Relaxed structures from a DFT study of AlH2 adsorbed on Al/Co-terminated CoAl(110)

They can include metastable forms and reference structures, such as a clean host or a free molecule. Learned potentials proposed many of the starting structures, and made any amorphous part.

A slab (Al33Co32H2), relaxed in rev-vdW-DF2 with the first 32 atoms held:
67
Lattice="9.8332 0 0 -3.2777 9.2708 0 0 0 22.5" pbc="T T F"
Al 0 0 6
Co 2.458 0 6
Al 4.917 0 6
Co 7.375 0 6
Co -0.819 2.318 6
Al 1.639 2.318 6
Co 4.097 2.318 6
Al 6.555 2.318 6
Al -1.639 4.635 6
Co 0.819 4.635 6
Al 3.278 4.635 6
Co 5.736 4.635 6
Co -2.458 6.953 6
Al 0 6.953 6
Co 2.458 6.953 6
Al 4.917 6.953 6
Co 0.819 1.159 8.007
Al 3.278 1.159 8.007
Co 5.736 1.159 8.007
Al 8.194 1.159 8.007
Al 0 3.477 8.007
Co 2.458 3.477 8.007
Al 4.917 3.477 8.007
Co 7.375 3.477 8.007
Co -0.819 5.794 8.007
Al 1.639 5.794 8.007
Co 4.097 5.794 8.007
Al 6.555 5.794 8.007
Al -1.639 8.112 8.007
Co 0.819 8.112 8.007
Al 3.278 8.112 8.007
Co 5.736 8.112 8.007
Co 2.453 0.007 9.996
Al 4.917 -0.001 10.008
Co -0.811 2.315 9.996
Al 1.636 2.313 10.031
Co 4.079 2.328 10.009
Al 6.563 2.312 10.014
Al -1.64 4.635 10.008
Co 0.835 4.621 10.009
Al 3.279 4.638 10.033
Co 5.734 4.641 9.994
Al -0.008 6.959 10.014
Co 2.465 6.953 9.994
Al 4.918 6.956 10.025
Co 7.369 6.953 10
Co 4.099 9.265 10
Al 6.553 9.267 10.024
Co 0.812 1.149 11.947
Co 5.74 1.132 11.931
Co 7.404 3.478 11.933
Co -0.846 5.789 11.931
Co 0.811 8.14 11.933
Co 4.083 5.774 11.992
Co 5.731 8.104 11.956
Al 3.293 1.158 12.126
Al 8.186 1.155 12.139
Al 4.982 3.448 12.053
Al -0.006 3.491 12.127
Co 2.451 3.467 12.084
Al 1.59 5.847 12.053
Al -1.639 8.103 12.14
Al 6.535 5.782 12.169
Al 3.273 8.088 12.169
H 2.219 3.135 13.565
Al 3.334 4.718 13.924
H 3.334 4.706 15.511

A slab (Al33Co32H2), relaxed in rev-vdW-DF2 with the first 32 atoms held:
67
Lattice="9.8332 0 0 -3.2777 9.2708 0 0 0 22.5" pbc="T T F"
Al 0 0 6
Co 2.458 0 6
Al 4.917 0 6
Co 7.375 0 6
Co -0.819 2.318 6
Al 1.639 2.318 6
Co 4.097 2.318 6
Al 6.555 2.318 6
Al -1.639 4.635 6
Co 0.819 4.635 6
Al 3.278 4.635 6
Co 5.736 4.635 6
Co -2.458 6.953 6
Al 0 6.953 6
Co 2.458 6.953 6
Al 4.917 6.953 6
Co 0.819 1.159 8.007
Al 3.278 1.159 8.007
Co 5.736 1.159 8.007
Al 8.194 1.159 8.007
Al 0 3.477 8.007
Co 2.458 3.477 8.007
Al 4.917 3.477 8.007
Co 7.375 3.477 8.007
Co -0.819 5.794 8.007
Al 1.639 5.794 8.007
Co 4.097 5.794 8.007
Al 6.555 5.794 8.007
Al -1.639 8.112 8.007
Co 0.819 8.112 8.007
Al 3.278 8.112 8.007
Co 5.736 8.112 8.007
Al 0.005 0 10.024
Co 2.454 0.003 10.005
Al 1.64 2.313 10.024
Co 4.098 2.313 9.997
Al 6.548 2.31 10.037
Co 8.989 2.335 10.01
Al -1.634 4.645 10.037
Co 0.827 4.643 9.985
Al 3.281 4.636 10.01
Co 5.754 4.623 10.01
Al 4.917 6.95 10.011
Co -2.454 6.953 9.997
Al 0.001 6.957 10.02
Co 2.457 6.954 9.988
Al 1.635 9.268 10.02
Co 4.092 9.261 9.985
Co 2.492 3.479 11.942
Co 4.108 5.786 11.925
Co 0.822 8.11 11.947
Co 5.745 8.079 11.942
Co 5.721 1.13 11.955
Al 8.2 1.077 12.027
Co 0.821 1.158 11.971
Al 0.079 3.498 12.026
Co -0.797 5.818 11.955
Al 4.909 3.474 12.101
Co 7.388 3.467 12.086
Al 1.663 5.803 12.14
Al 6.555 5.802 12.101
Al 3.277 8.087 12.139
Al 3.273 1.153 12.157
Al -1.635 8.118 12.157
H 6.801 3.883 13.441
Al 8.312 2.816 14.052
H 8.412 2.74 15.627
